Relaxed structures from a DFT study of interstitial H near the interface of Al2O3 on GaN(0001)

They can include metastable forms and reference structures, such as a clean host or a free molecule. Learned potentials proposed many of the starting structures, and made any amorphous part.

A periodic cell (Al52Ga75H5N75O79, charge -1), relaxed in r2SCAN:
286
Lattice="11.4785 0 0 -0.4415 11.47 0 -0.3313 -0.3754 23.6772" pbc="T T T"
N 0.797 10.086 0.043
N 2.533 4.009 0.07
N 7.852 5.53 0.076
N 6.545 0.181 0.243
N 8.739 2.478 0.178
N 10.959 4.805 0.192
N 4.743 6.277 0.198
N 6.953 8.568 0.176
N 3.903 9.378 0.201
N 0.37 1.659 0.261
N 1.688 7.069 0.263
N 10.044 7.837 0.307
N 9.156 10.892 0.3
Ga 5.171 1.495 0.671
Ga 2.173 2.199 0.711
Ga 7.37 3.753 0.678
Ga 2.542 10.641 0.743
Ga 10.495 3.001 0.758
Ga 4.315 4.473 0.757
Ga 1.23 5.25 0.808
Ga 9.577 6.01 0.82
Ga 6.554 6.764 0.799
Ga 3.477 7.587 0.831
Ga 0.341 8.357 0.838
Ga 5.667 9.845 0.839
Ga 10.969 11.326 0.817
Ga 8.306 0.751 0.856
Ga 8.684 9.088 0.892
N 5.189 1.45 2.67
N 2.122 2.21 2.689
N 10.511 2.974 2.745
N 7.395 3.741 2.697
N 4.309 4.496 2.724
N 2.54 10.631 2.715
N 8.29 0.695 2.793
N 1.237 5.269 2.758
N 9.612 6.023 2.779
N 6.526 6.798 2.759
N 3.435 7.572 2.77
N 0.355 8.334 2.779
N 8.722 9.095 2.821
N 5.646 9.865 2.778
N 10.954 11.371 2.763
Ga 3.437 0.943 3.348
Ga 5.645 3.223 3.339
Ga 6.511 0.196 3.374
Ga 0.356 1.702 3.362
Ga 8.733 2.494 3.369
Ga 2.552 3.981 3.371
Ga 10.945 4.75 3.388
Ga 7.84 5.506 3.373
Ga 4.76 6.279 3.367
Ga 1.672 7.047 3.402
Ga 10.058 7.807 3.399
Ga 6.955 8.578 3.417
Ga 3.868 9.367 3.378
Ga 0.797 10.114 3.41
Ga 9.178 10.888 3.407
N 6.516 0.185 5.327
N 3.425 0.936 5.311
N 0.349 1.691 5.328
N 8.738 2.472 5.337
N 5.641 3.226 5.305
N 2.54 3.984 5.333
N 7.846 5.519 5.33
N 4.756 6.291 5.324
N 3.865 9.358 5.332
N 10.943 4.751 5.351
N 1.663 7.043 5.353
N 10.061 7.81 5.353
N 6.964 8.591 5.362
N 0.784 10.104 5.356
N 9.182 10.881 5.359
Ga 4.314 4.5 5.934
Ga 11.39 -0.085 5.995
Ga 8.288 0.684 5.967
Ga 5.185 1.45 5.954
Ga 2.103 2.2 5.979
Ga 10.508 2.963 5.979
Ga 7.406 3.738 5.959
Ga 1.222 5.26 5.993
Ga 9.61 6.024 5.972
Ga 6.528 6.797 5.959
Ga 3.43 7.568 5.959
Ga 0.343 8.32 5.995
Ga 8.744 9.092 5.984
Ga 5.633 9.873 5.965
Ga 2.543 10.63 5.979
N 8.289 0.667 7.923
N 5.171 1.45 7.902
N 2.093 2.197 7.942
N 10.514 2.949 7.944
N 7.409 3.737 7.913
N 4.311 4.51 7.879
N 9.604 6.018 7.925
N 6.537 6.813 7.906
N 3.423 7.572 7.909
N 0.343 8.308 7.949
N 8.761 9.087 7.935
N 5.628 9.882 7.913
N 2.529 10.626 7.927
N -0.078 -0.101 7.952
N 1.213 5.258 7.967
Ga 8.735 2.449 8.547
Ga 5.63 3.232 8.512
Ga 2.567 3.977 8.544
Ga 4.765 6.298 8.496
Ga 6.973 8.617 8.524
Ga 3.86 9.363 8.543
Ga 6.507 0.203 8.561
Ga 3.42 0.927 8.583
Ga 0.341 1.665 8.628
Ga 10.9 4.744 8.584
Ga 7.84 5.527 8.565
Ga 1.673 7.053 8.582
Ga 10.062 7.784 8.593
Ga 0.786 10.079 8.616
Ga 9.19 10.877 8.583
N 5.622 3.25 10.441
N 4.776 6.317 10.42
N 6.479 0.253 10.508
N 3.394 0.917 10.536
N 8.735 2.449 10.485
N 2.596 3.973 10.503
N 7.809 5.532 10.529
N 10.063 7.748 10.546
N 6.98 8.668 10.456
N 3.849 9.375 10.481
N 9.211 10.881 10.529
N 0.333 1.627 10.621
N 10.87 4.739 10.559
N 1.693 7.025 10.566
N 0.796 10.012 10.578
Ga 1.218 5.211 11.009
Ga 7.386 3.716 11.052
Ga 4.369 4.555 11.077
Ga 6.506 6.87 11.078
Ga 3.485 7.589 11.086
Ga 8.766 9.106 11.1
Ga 5.624 9.928 11.071
Ga 8.274 0.665 11.182
Ga 5.133 1.517 11.175
Ga 2.113 2.205 11.181
Ga 10.47 2.923 11.151
Ga 2.53 10.605 11.209
Ga 9.532 6.016 11.285
Ga 0.333 8.232 11.262
Ga -0.517 11.261 11.302
H 8.301 0.593 12.713
O 1.09 5.016 12.838
O 6.58 7.387 12.841
O 7.304 3.356 12.871
O 4.765 4.777 12.925
O 3.89 7.531 12.884
O 9.066 8.954 12.925
O 5.321 10.027 12.882
O 4.75 1.938 12.954
O 1.833 2.433 13.007
O 10.392 2.997 13.087
O 9.038 6.123 13.143
O -0.255 10.681 13.089
O 2.54 10.82 13.086
O 0.218 7.834 13.16
Al 8.139 7.663 13.674
Al 5.599 3.3 13.756
Al 0.522 3.569 13.792
Al 5.298 8.414 13.811
Al 8.715 2.904 13.893
Al 4.041 6.091 13.904
Al 0.834 6.365 13.945
Al 4.139 10.928 13.96
Al 10.56 9.185 14.083
Al 1.119 11.102 14.311
Al 2.877 2.356 14.461
O 8.647 1.32 14.731
O 2.441 6.194 14.734
O 6.961 8.633 14.848
O -0.272 5.224 14.855
Al 9.355 5.736 14.931
O 5.542 0.488 15.019
O 4.132 3.546 14.998
O 4.255 9.443 14.976
O 5.077 6.877 15.064
O 9.642 7.635 15.096
O 3.077 0.71 15.192
O 0.422 0.764 15.16
O 6.67 2.973 15.216
O 8.968 4.024 15.181
O 0.697 9.583 15.229
O 9.437 10.256 15.216
O 1.408 3.105 15.311
Al 10.149 0.516 15.358
Al 7.033 1.174 15.597
O 7.523 5.951 15.643
Al 7.959 9.647 15.942
Al 6.501 7.329 16.128
Al 7.454 4.229 16.282
Al 4.506 0.857 16.52
Al 2.445 6.525 16.473
Al 0.646 1.99 16.609
O 7.247 11.094 16.557
Al 4.301 3.952 16.718
Al -0.133 5.138 16.677
Al 4.087 9.184 16.666
O 10.317 1.542 16.775
O 0.743 6.634 16.813
O 2.626 8.232 16.829
O 9.728 5.848 16.943
Al 0.957 9.011 16.885
Al 9.606 7.627 17.032
O 7.956 8.27 17.071
O 6.165 1.453 17.215
O 3.823 2.364 17.338
O 5.893 4.521 17.327
O 3.196 5.224 17.378
O 5.338 8.075 17.351
O 10.738 8.923 17.437
O 0.123 3.605 17.472
O 3.991 10.768 17.471
O 8.498 3.838 17.774
O 1.453 1.316 18.047
Al 9.539 2.462 18.027
Al 7.151 0.364 18.084
O 1.541 9.819 18.464
O 8.517 1.173 18.735
Al 9.054 5.386 18.7
O 9.69 7.24 19.008
Al 3.45 2.351 19.08
Al 5.908 4.669 19.146
Al 5.069 7.687 19.061
Al 10.248 9.283 19.134
Al 1.517 -0.036 19.166
Al 0.357 3.497 19.349
O 2.22 3.663 19.324
O 10.739 4.99 19.329
O 8.658 10.097 19.326
O 5.9 10.819 19.269
O -0.642 10.998 19.335
Al 2.921 5.343 19.367
O 4.64 6.011 19.372
O 1.662 6.644 19.436
O 3.739 8.815 19.428
Al 4.09 10.652 19.37
O 10.58 2.226 19.469
O 3.399 0.604 19.593
O 7.49 5.321 19.636
Al 9.871 0.505 19.693
O 4.944 3.254 19.7
Al 1.929 8.444 19.659
Al -0.212 6.643 19.865
Al 7.103 9.71 19.894
O 6.468 8.124 19.958
O 0.106 8.491 20.098
O 1.591 -0.289 21.129
O 0.622 3.748 21.224
O 3.068 5.168 21.292
O 3.977 10.626 21.331
O 9.291 0.553 21.379
O 6.894 2.167 21.422
O 3.443 2.3 21.507
O 8.866 4.064 21.511
O 2.035 8.645 21.48
Al 5.369 2.958 21.588
O 5.804 4.822 21.561
Al 7.566 5.227 21.638
O 10.761 6.253 21.566
Al 3.164 0.469 21.667
O 8.001 6.979 21.741
O 7.218 9.773 21.662
Al 2.272 3.668 21.849
O 4.816 7.653 21.763
O 10.019 9.239 21.756
Al 0.463 9.592 21.763
Al 8.575 2.235 21.941
Al 6.611 8.1 21.913
Al 10.571 4.301 21.981
Al 4.473 5.914 22.019
Al 3.653 9.013 22.022
H 10.298 2.525 22.191
Al 9.644 7.487 22.152
Al 8.76 10.46 22.156
H 6.267 -0.22 22.9
H -0.043 1.312 22.92
H 1.341 6.708 22.919
N 3.105 0.524 23.648
N 5.27 2.879 23.658

A periodic cell (Al52Ga75H5N75O79, charge -1), relaxed in r2SCAN:
286
Lattice="11.4785 0 0 -0.4415 11.47 0 -0.3313 -0.3754 23.6772" pbc="T T T"
N 0.784 10.072 0.027
N 8.714 2.424 0.124
N 2.523 4.002 0.088
N 10.957 4.746 0.143
N 7.833 5.484 0.082
N 6.521 0.164 0.248
N 0.329 1.668 0.191
N 4.749 6.26 0.157
N 6.936 8.565 0.173
N 3.889 9.362 0.2
N 1.677 7.046 0.265
N 10.037 7.815 0.297
N 9.151 10.864 0.285
Ga 5.149 1.481 0.669
Ga 2.146 2.192 0.695
Ga 7.345 3.722 0.676
Ga 4.306 4.47 0.748
Ga 2.524 10.621 0.738
Ga 10.458 2.988 0.752
Ga 1.207 5.226 0.803
Ga 9.577 5.978 0.78
Ga 6.547 6.75 0.774
Ga 3.47 7.56 0.804
Ga 0.327 8.341 0.821
Ga 5.649 9.827 0.844
Ga 10.959 11.318 0.789
Ga 8.292 0.704 0.854
Ga 8.681 9.058 0.873
N 5.175 1.44 2.669
N 2.103 2.198 2.674
N 10.492 2.958 2.722
N 7.387 3.718 2.687
N 4.3 4.488 2.718
N 6.521 6.785 2.742
N 2.529 10.619 2.71
N 10.947 11.366 2.74
N 8.28 0.677 2.787
N 1.221 5.255 2.754
N 9.607 6.004 2.758
N 3.43 7.557 2.753
N 0.347 8.325 2.77
N 8.716 9.08 2.809
N 5.635 9.853 2.781
Ga 3.422 0.932 3.339
Ga 5.632 3.212 3.333
Ga 6.498 0.183 3.371
Ga 0.344 1.69 3.353
Ga 8.72 2.474 3.366
Ga 2.541 3.972 3.358
Ga 10.932 4.738 3.379
Ga 7.836 5.493 3.352
Ga 4.755 6.271 3.358
Ga 1.665 7.038 3.387
Ga 10.052 7.79 3.381
Ga 6.95 8.564 3.404
Ga 3.855 9.351 3.369
Ga 0.786 10.104 3.398
Ga 9.174 10.871 3.394
N 6.511 0.18 5.325
N 3.418 0.933 5.306
N 0.343 1.688 5.32
N 8.735 2.464 5.331
N 5.636 3.221 5.301
N 2.536 3.978 5.324
N 10.938 4.741 5.344
N 7.843 5.512 5.315
N 4.752 6.287 5.317
N 1.659 7.038 5.344
N 10.058 7.802 5.342
N 3.858 9.352 5.327
N 0.779 10.102 5.349
N 9.181 10.876 5.349
N 6.961 8.585 5.353
Ga 5.179 1.446 5.95
Ga 7.402 3.734 5.95
Ga 4.309 4.497 5.927
Ga 6.526 6.791 5.948
Ga 11.387 -0.088 5.992
Ga 8.285 0.677 5.96
Ga 2.098 2.197 5.974
Ga 10.504 2.957 5.978
Ga 1.219 5.256 5.984
Ga 9.606 6.018 5.961
Ga 3.425 7.563 5.952
Ga 0.339 8.316 5.984
Ga 8.742 9.086 5.971
Ga 5.628 9.866 5.956
Ga 2.538 10.627 5.974
N 8.291 0.669 7.916
N 5.17 1.452 7.9
N 2.093 2.201 7.94
N 10.517 2.95 7.945
N 7.412 3.739 7.905
N 4.31 4.512 7.875
N 9.605 6.02 7.918
N 6.538 6.813 7.897
N 3.423 7.574 7.905
N 0.345 8.313 7.943
N 8.764 9.09 7.926
N 5.628 9.881 7.907
N 2.53 10.631 7.927
N -0.075 -0.094 7.952
N 1.214 5.259 7.963
Ga 8.735 2.451 8.543
Ga 5.632 3.236 8.505
Ga 2.568 3.979 8.546
Ga 4.766 6.301 8.491
Ga 6.976 8.617 8.512
Ga 3.86 9.365 8.541
Ga 6.509 0.203 8.552
Ga 3.419 0.934 8.588
Ga 0.348 1.671 8.634
Ga 10.902 4.748 8.579
Ga 7.841 5.528 8.557
Ga 1.674 7.056 8.575
Ga 10.064 7.787 8.584
Ga 0.788 10.084 8.614
Ga 9.192 10.88 8.576
N 5.632 3.263 10.432
N 4.782 6.327 10.416
N 6.99 8.673 10.446
N 6.488 0.254 10.499
N 3.399 0.935 10.546
N 8.739 2.456 10.483
N 2.6 3.981 10.511
N 7.815 5.54 10.521
N 10.071 7.758 10.541
N 3.852 9.383 10.483
N 9.219 10.893 10.523
N 0.349 1.645 10.635
N 10.875 4.749 10.557
N 1.697 7.036 10.561
N 0.803 10.026 10.581
Ga 1.223 5.224 11.007
Ga 10.473 2.935 11.147
Ga 7.393 3.726 11.052
Ga 4.377 4.564 11.074
Ga 6.513 6.877 11.073
Ga 3.489 7.594 11.088
Ga 8.775 9.116 11.09
Ga 5.633 9.929 11.06
Ga 8.279 0.672 11.178
Ga 5.152 1.528 11.168
Ga 2.126 2.223 11.222
Ga 2.539 10.621 11.214
Ga 9.535 6.026 11.278
Ga 0.34 8.244 11.255
Ga -0.51 11.28 11.297
H 8.303 0.606 12.711
O 1.103 5.052 12.84
O 6.592 7.406 12.833
O 4.82 1.942 12.942
O 7.32 3.393 12.878
O 4.764 4.786 12.92
O 3.884 7.521 12.889
O 9.084 8.981 12.919
O 5.34 10.013 12.876
O 1.84 2.483 13.066
O 10.391 3.024 13.084
O 9.035 6.146 13.136
O -0.245 10.736 13.092
O 2.563 10.862 13.097
O 0.233 7.874 13.165
Al 8.15 7.695 13.666
Al 5.605 3.322 13.753
Al 0.499 3.62 13.8
Al 5.301 8.399 13.811
Al 8.723 2.929 13.896
Al 4.029 6.082 13.923
Al 0.843 6.4 13.947
Al 4.178 10.919 13.938
Al 10.577 9.229 14.073
Al 1.135 11.178 14.307
Al 2.825 2.44 14.568
O 8.65 1.349 14.742
O -0.292 5.251 14.823
O 2.432 6.212 14.768
Al 9.338 5.756 14.921
O 6.973 8.644 14.854
O 5.536 0.494 15.018
O 4.127 3.614 15.016
O 5.097 6.874 15.05
O 4.257 9.442 14.972
O 9.654 7.643 15.098
O 0.412 0.819 15.17
O 3.039 0.78 15.229
O 6.661 3.006 15.232
O 8.987 4.035 15.197
O 0.712 9.661 15.221
O 9.44 10.27 15.212
Al 10.141 0.528 15.37
O 1.338 3.186 15.382
Al 7.028 1.197 15.596
O 7.533 5.956 15.653
Al 7.964 9.663 15.953
Al 6.509 7.336 16.127
Al 7.472 4.241 16.318
Al 4.502 0.87 16.51
Al 2.422 6.509 16.524
Al -0.16 5.068 16.63
O 7.264 11.123 16.567
Al 0.612 1.997 16.657
Al 4.066 9.184 16.665
O 10.314 1.473 16.837
Al 4.375 3.985 16.755
O 2.577 8.243 16.824
O 0.746 6.495 16.896
Al 0.979 9.155 16.885
O 9.736 5.848 16.966
Al 9.636 7.633 17.024
O 7.978 8.283 17.077
O 6.159 1.475 17.206
O 3.821 2.393 17.299
O 5.322 8.067 17.332
O 5.947 4.545 17.409
O 3.254 5.239 17.418
O 10.77 8.938 17.416
O -0.032 3.58 17.544
O 3.989 10.783 17.453
O 8.523 3.843 17.787
Al 7.157 0.411 18.09
O 1.514 1.398 18.099
Al 9.585 2.488 18.055
O 1.581 9.908 18.438
Al 9.077 5.395 18.713
O 8.504 1.222 18.78
Al 3.308 2.347 18.995
O 9.736 7.267 19.002
Al 5.065 7.703 19.052
Al 10.249 9.307 19.117
Al 1.517 -0.003 19.202
Al 5.926 4.668 19.273
O 8.661 10.138 19.349
O 5.896 10.857 19.255
O -0.642 11.029 19.285
Al 0.298 3.508 19.447
O 2.128 3.701 19.35
Al 2.945 5.34 19.385
O 4.664 6.036 19.44
O 1.723 6.684 19.412
O 3.748 8.848 19.388
Al 4.091 10.685 19.364
O 10.604 2.188 19.508
O 10.687 5 19.513
O 3.39 0.625 19.605
Al 1.962 8.491 19.628
Al 9.867 0.512 19.697
O 4.817 3.286 19.682
O 7.581 5.257 19.72
Al -0.126 6.719 19.818
O 6.456 8.172 19.923
Al 7.09 9.748 19.888
O 0.154 8.569 20.018
O 1.565 -0.288 21.128
O 0.511 3.676 21.331
O 3.066 5.137 21.301
O 3.961 10.624 21.327
O 9.328 0.579 21.422
O 6.648 1.931 21.386
O 3.374 2.297 21.547
O 8.931 3.649 21.504
O 5.862 4.757 21.507
O 2.04 8.654 21.456
Al 5.241 2.923 21.565
O -0.389 6.469 21.558
Al 3.144 0.462 21.673
Al 7.729 5.165 21.7
O 7.923 7.048 21.696
O 4.807 7.655 21.747
O 10.016 9.198 21.72
Al 0.449 9.553 21.74
O 7.192 9.823 21.655
Al 8.289 2.041 21.896
Al 2.211 3.667 21.875
Al 10.512 4.587 21.904
Al 6.581 8.137 21.901
Al 4.518 5.888 21.965
Al 3.644 9.009 22.024
Al 9.632 7.372 22.124
Al 8.776 10.421 22.139
H 9.282 5.619 22.277
H -0.029 1.277 22.847
H 6.236 -0.235 22.904
H 1.294 6.688 22.921
N 3.08 0.507 23.652
N 5.246 2.863 23.657

A periodic cell (Al52Ga75H5N75O79, charge -1), relaxed in r2SCAN:
286
Lattice="11.4785 0 0 -0.4415 11.47 0 -0.3313 -0.3754 23.6772" pbc="T T T"
N 2.54 4.004 0.038
N 0.785 10.098 0.045
N 8.717 2.453 0.117
N 10.967 4.783 0.122
N 7.873 5.504 0.084
N 6.526 0.16 0.241
N 0.324 1.689 0.184
N 4.738 6.277 0.183
N 6.953 8.533 0.151
N 3.881 9.379 0.213
N 1.683 7.067 0.258
N 10.054 7.833 0.306
N 9.135 10.884 0.287
Ga 5.153 1.466 0.675
Ga 2.145 2.204 0.678
Ga 10.455 3.009 0.742
Ga 7.365 3.746 0.674
Ga 4.313 4.47 0.722
Ga 8.283 0.73 0.849
Ga 1.235 5.239 0.783
Ga 9.589 6.005 0.804
Ga 6.557 6.743 0.775
Ga 3.472 7.584 0.831
Ga 0.342 8.365 0.837
Ga 5.667 9.819 0.809
Ga 2.526 10.643 0.75
Ga 10.945 11.339 0.789
Ga 8.673 9.074 0.874
N 5.175 1.444 2.667
N 2.103 2.208 2.66
N 10.493 2.974 2.711
N 7.388 3.729 2.685
N 4.305 4.488 2.699
N 1.23 5.264 2.735
N 6.524 6.786 2.743
N 2.531 10.631 2.717
N 10.944 11.377 2.739
N 8.28 0.692 2.784
N 9.615 6.015 2.762
N 3.43 7.566 2.768
N 0.352 8.334 2.776
N 8.716 9.088 2.807
N 5.643 9.854 2.76
Ga 3.421 0.945 3.339
Ga 0.343 1.702 3.346
Ga 5.635 3.218 3.329
Ga 6.5 0.184 3.362
Ga 8.721 2.485 3.365
Ga 2.547 3.978 3.35
Ga 10.942 4.746 3.377
Ga 7.838 5.499 3.358
Ga 4.758 6.271 3.354
Ga 1.667 7.043 3.393
Ga 10.054 7.804 3.387
Ga 6.949 8.568 3.402
Ga 3.864 9.363 3.369
Ga 0.786 10.117 3.401
Ga 9.17 10.883 3.392
N 6.509 0.182 5.317
N 3.415 0.939 5.303
N 0.34 1.694 5.312
N 8.733 2.47 5.327
N 5.635 3.225 5.295
N 2.535 3.983 5.316
N 10.938 4.747 5.339
N 7.842 5.516 5.316
N 4.751 6.288 5.313
N 1.657 7.041 5.345
N 10.056 7.807 5.342
N 3.859 9.357 5.325
N 0.776 10.106 5.347
N 9.177 10.88 5.346
N 6.958 8.587 5.35
Ga 5.178 1.449 5.946
Ga 4.308 4.499 5.927
Ga 11.382 -0.083 5.988
Ga 8.281 0.681 5.957
Ga 2.095 2.202 5.971
Ga 10.501 2.962 5.975
Ga 7.399 3.737 5.952
Ga 1.218 5.258 5.985
Ga 9.605 6.022 5.963
Ga 6.523 6.793 5.951
Ga 3.426 7.566 5.951
Ga 0.337 8.321 5.986
Ga 8.738 9.09 5.973
Ga 5.627 9.87 5.957
Ga 2.537 10.63 5.971
N -0.082 -0.096 7.946
N 8.285 0.669 7.913
N 5.165 1.453 7.895
N 2.087 2.2 7.934
N 10.508 2.95 7.939
N 7.403 3.739 7.906
N 4.305 4.511 7.872
N 9.598 6.02 7.916
N 6.532 6.813 7.899
N 3.421 7.574 7.904
N 0.339 8.312 7.941
N 8.756 9.089 7.925
N 5.624 9.882 7.906
N 2.525 10.63 7.921
N 1.208 5.259 7.958
Ga 8.727 2.452 8.544
Ga 5.624 3.234 8.511
Ga 2.563 3.979 8.541
Ga 4.761 6.298 8.496
Ga 6.968 8.617 8.517
Ga 3.856 9.367 8.541
Ga 6.503 0.204 8.551
Ga 3.415 0.931 8.582
Ga 0.338 1.668 8.627
Ga 10.894 4.747 8.578
Ga 7.834 5.527 8.563
Ga 1.669 7.056 8.575
Ga 10.057 7.786 8.586
Ga 0.783 10.084 8.613
Ga 9.186 10.879 8.575
N 5.616 3.256 10.44
N 4.773 6.318 10.423
N 6.977 8.671 10.45
N 6.479 0.256 10.495
N 3.392 0.926 10.537
N 8.726 2.454 10.483
N 2.591 3.978 10.5
N 10.862 4.744 10.55
N 7.803 5.534 10.528
N 10.06 7.752 10.539
N 3.845 9.384 10.481
N 9.21 10.886 10.52
N 0.332 1.636 10.622
N 1.69 7.032 10.558
N 0.797 10.02 10.575
Ga 1.212 5.218 10.998
Ga 10.461 2.929 11.146
Ga 7.377 3.719 11.064
Ga 4.363 4.556 11.085
Ga 6.504 6.876 11.081
Ga 3.482 7.596 11.082
Ga 8.764 9.111 11.094
Ga 5.623 9.935 11.066
Ga 8.272 0.667 11.178
Ga 5.138 1.519 11.173
Ga 2.112 2.213 11.193
Ga 2.529 10.617 11.221
Ga 9.526 6.021 11.286
Ga 0.329 8.239 11.255
Ga -0.519 11.269 11.298
H 8.302 0.59 12.707
O 1.074 5.033 12.822
O 6.58 7.4 12.843
O 7.285 3.362 12.884
O 4.734 4.754 12.947
O 3.898 7.543 12.878
O 9.067 8.966 12.919
O 5.331 10.05 12.879
O 4.79 1.902 12.961
O 1.84 2.462 13.02
O 10.374 3.009 13.079
O 9.027 6.131 13.142
O -0.252 10.695 13.082
O 2.544 10.859 13.103
O 0.212 7.849 13.154
Al 8.142 7.679 13.678
Al 5.584 3.284 13.788
Al 0.499 3.592 13.778
Al 5.298 8.435 13.812
Al 8.701 2.919 13.899
Al 4.045 6.104 13.899
Al 0.829 6.38 13.935
Al 4.16 10.968 13.954
Al 10.56 9.208 14.076
Al 1.112 11.13 14.322
Al 2.832 2.393 14.516
O 8.616 1.33 14.724
O 2.44 6.197 14.711
O -0.283 5.235 14.831
Al 9.339 5.739 14.936
O 6.96 8.644 14.854
O 4.259 9.471 14.963
O 5.518 0.514 15.063
O 0.39 0.795 15.136
O 4.13 3.521 15.065
O 5.071 6.888 15.067
O 9.616 7.636 15.099
O 3.038 0.76 15.244
O 8.947 4.038 15.182
O 0.682 9.6 15.223
O 9.429 10.27 15.204
Al 10.122 0.533 15.345
O 6.65 2.993 15.259
O 1.36 3.146 15.312
Al 7.019 1.191 15.63
O 7.515 5.96 15.692
Al 7.961 9.657 15.947
Al 6.491 7.345 16.14
Al 7.432 4.242 16.335
Al 2.461 6.54 16.447
Al 4.48 0.895 16.571
Al 0.613 2.008 16.599
Al -0.099 5.147 16.638
O 7.265 11.111 16.571
Al 4.08 9.219 16.655
O 10.284 1.567 16.759
Al 4.33 3.961 16.798
O 0.746 6.675 16.756
O 2.633 8.245 16.804
O 9.762 5.838 16.947
Al 0.944 8.981 16.865
Al 9.589 7.616 17.041
O 7.95 8.29 17.087
O 6.169 1.451 17.255
O 5.33 8.113 17.34
O 3.145 5.215 17.367
O 10.718 8.922 17.425
O 3.854 2.394 17.477
O 0.155 3.642 17.488
O 5.904 4.543 17.452
O 3.97 10.787 17.476
O 8.531 3.828 17.758
O 1.399 1.305 18.002
Al 9.511 2.436 18.04
Al 7.147 0.343 18.111
O 1.512 9.815 18.44
Al 9.107 5.344 18.699
O 8.495 1.172 18.793
O 9.694 7.21 18.991
Al 5.035 7.709 19.042
Al 1.517 -0.022 19.123
Al 10.258 9.325 19.111
O 5.898 10.731 19.235
Al 3.557 2.377 19.252
Al 0.373 3.459 19.341
Al 2.88 5.378 19.342
O 4.564 6.049 19.306
O -0.646 11.022 19.326
O 10.59 2.212 19.446
O 2.246 3.664 19.4
Al 5.923 4.771 19.363
O 10.769 4.971 19.415
O 1.628 6.675 19.403
O 3.712 8.832 19.411
O 8.664 10.105 19.366
Al 4.086 10.652 19.374
O 3.374 0.59 19.574
Al 9.881 0.528 19.728
O 7.634 5.188 19.706
Al 1.913 8.473 19.652
Al -0.214 6.678 19.832
O 5.075 3.241 19.867
O 6.48 8.041 19.926
Al 7.105 9.641 19.88
O 0.082 8.512 20.088
O 1.558 -0.285 21.124
O 0.576 3.611 21.277
O 3.015 5.21 21.291
O 3.939 10.631 21.324
O 9.349 0.633 21.44
O 6.635 1.375 21.446
O 3.406 2.258 21.444
O 5.834 5.244 21.373
O 9.066 3.79 21.543
O 2.009 8.651 21.478
Al 5.486 2.697 21.634
O 10.808 6.307 21.566
O 7.243 9.69 21.641
Al 3.127 0.446 21.66
Al 7.61 5.067 21.672
O 8.064 6.897 21.743
Al 2.277 3.66 21.806
O 4.777 7.731 21.754
O 10.023 9.264 21.771
Al 0.445 9.604 21.762
Al 8.198 2.108 21.891
H 6.969 3.474 21.932
Al 10.645 4.486 21.902
Al 6.623 7.987 21.867
Al 4.424 5.994 21.999
Al 3.624 9.043 22.035
Al 8.736 10.473 22.136
Al 9.643 7.516 22.152
H -0.044 1.287 22.84
H 6.255 -0.164 22.893
H 1.349 6.725 22.915
N 3.08 0.523 23.641
N 5.265 2.851 23.644
